Relaxed surfaces of MnO (I-4m2)

Miller indices refer to the conventional cell with roughly a = 3.4 Å, c = 4.5 Å. A slab's termination, or an adsorbate's site, needn't be the most stable one. Unless it was free, the lattice is the bulk crystal's, which may come from another functional.

A (100) slab (10 Mn and 10 O atoms), relaxed in r2SCAN:
20
Lattice="3.3799 0 0 0 4.4643 0 0 0 29.4896" pbc="T T F"
O 0 1.186 7.164
Mn 1.69 2.066 7.343
Mn 0 0.058 8.786
O 1.69 3.394 8.852
O 0 1.117 10.526
Mn 1.69 2.234 10.528
O 1.69 3.347 12.212
Mn 0 4.463 12.207
O 0 1.112 13.9
Mn 1.69 2.228 13.902
O 1.69 3.344 15.59
Mn 0 4.46 15.588
O 0 1.115 17.278
Mn 1.69 2.231 17.283
Mn 0 0.001 18.962
O 1.69 3.349 18.964
O 0 1.162 20.638
Mn 1.69 2.29 20.704
Mn 0 4.298 22.147
O 1.69 3.418 22.326

A (112) slab (14 Mn and 14 O atoms), relaxed in r2SCAN:
28
Lattice="4.7799 0 0 0 6.5404 0 0 0 24.0678" pbc="T T F"
O 3.506 2.953 7.168
O 3.506 6.223 7.168
Mn 2.543 1.338 7.34
Mn 2.543 4.609 7.34
Mn 4.753 2.807 8.721
Mn 4.753 6.077 8.721
O 1.157 1.178 8.782
O 1.157 4.448 8.782
Mn 2.39 1.079 10.407
O 3.578 2.714 10.406
Mn 2.39 4.349 10.407
O 3.578 5.984 10.406
O 1.194 0.966 12.034
Mn 4.775 2.601 12.034
O 1.194 4.236 12.034
Mn 4.775 5.871 12.034
Mn 2.39 0.853 13.66
O 3.578 2.488 13.662
Mn 2.39 4.124 13.66
O 3.578 5.758 13.662
O 1.157 0.754 15.285
Mn 4.753 2.395 15.347
O 1.157 4.025 15.285
Mn 4.753 5.665 15.347
Mn 2.543 0.594 16.728
Mn 2.543 3.864 16.728
O 3.506 2.249 16.9
O 3.506 5.519 16.9

A (301) slab (20 Mn and 20 O atoms), relaxed in r2SCAN with the first 16 atoms held:
40
Lattice="3.3799 0 0 0 13.8128 0 0 0 24.3846" pbc="T T F"
O 1.69 1.592 10.417
O 0 8.499 10.417
Mn 0 2.675 10.69
Mn 1.69 9.581 10.69
O 1.69 5.921 11.51
O 0 12.827 11.51
Mn 1.69 0.097 11.783
Mn 0 7.003 11.783
O 0 3.343 12.602
O 1.69 10.25 12.602
Mn 1.69 4.425 12.875
Mn 0 11.332 12.875
O 1.69 0.765 13.694
O 0 7.672 13.694
Mn 0 1.847 13.967
Mn 1.69 8.754 13.967
O 1.69 2.52 7.283
O 0 9.427 7.283
Mn 0 3.301 7.597
Mn 1.69 10.208 7.597
O 1.69 6.826 8.32
O 0 13.732 8.32
Mn 1.69 0.88 8.416
Mn 0 7.787 8.416
O 0 4.206 9.379
O 1.69 11.113 9.379
Mn 1.69 5.323 9.538
Mn 0 12.23 9.538
O 1.69 5.16 14.798
O 0 12.067 14.798
Mn 0 6.24 15.122
Mn 1.69 13.146 15.122
Mn 1.69 3.569 15.914
Mn 0 10.475 15.914
O 0 2.547 15.973
O 1.69 9.454 15.973
Mn 0 0.824 17.04
O 0 6.855 17.013
Mn 1.69 7.731 17.04
O 1.69 13.761 17.013

A (213) slab (20 Mn and 20 O atoms, net moment 0.4 μB), relaxed in r2SCAN with the first 16 atoms held:
40
Lattice="6.5404 0 0 1.7466 7.3531 0 0 0 24.089" pbc="T T F"
O 4.459 6.709 10.321
O 7.729 6.709 10.321
Mn 1.078 0.521 10.586
Mn 4.348 0.521 10.586
O 2.713 4.016 11.382
O 5.983 4.016 11.382
Mn 4.348 5.182 11.647
Mn 7.618 5.182 11.647
O 0.966 1.324 12.442
O 4.236 1.324 12.442
Mn 2.601 2.489 12.707
Mn 5.871 2.489 12.707
O 4.236 5.985 13.503
O 7.506 5.985 13.503
Mn 2.601 7.15 13.768
Mn 5.871 7.15 13.768
O 7.861 7.321 7.229
O 2.958 0.376 7.335
Mn 1.183 0.911 7.591
Mn 4.69 1.113 7.676
O 2.902 4.847 8.338
Mn 4.453 6.015 8.316
O 6.063 4.911 8.362
Mn 7.779 5.739 8.398
O 1.13 2.065 9.282
O 4.465 2.16 9.349
Mn 6.108 3.313 9.43
Mn 2.756 3.262 9.46
O 2.504 3.317 14.594
O 5.785 3.352 14.575
Mn 4.138 4.481 14.865
Mn 7.431 4.502 14.904
Mn 2.291 1.66 15.593
Mn 5.719 1.713 15.616
O 4.021 0.696 15.693
O 0.722 0.508 15.762
O 4.073 5.239 16.722
O 7.231 5.365 16.699
Mn 5.59 6.358 16.762
Mn 2.399 6.119 16.85
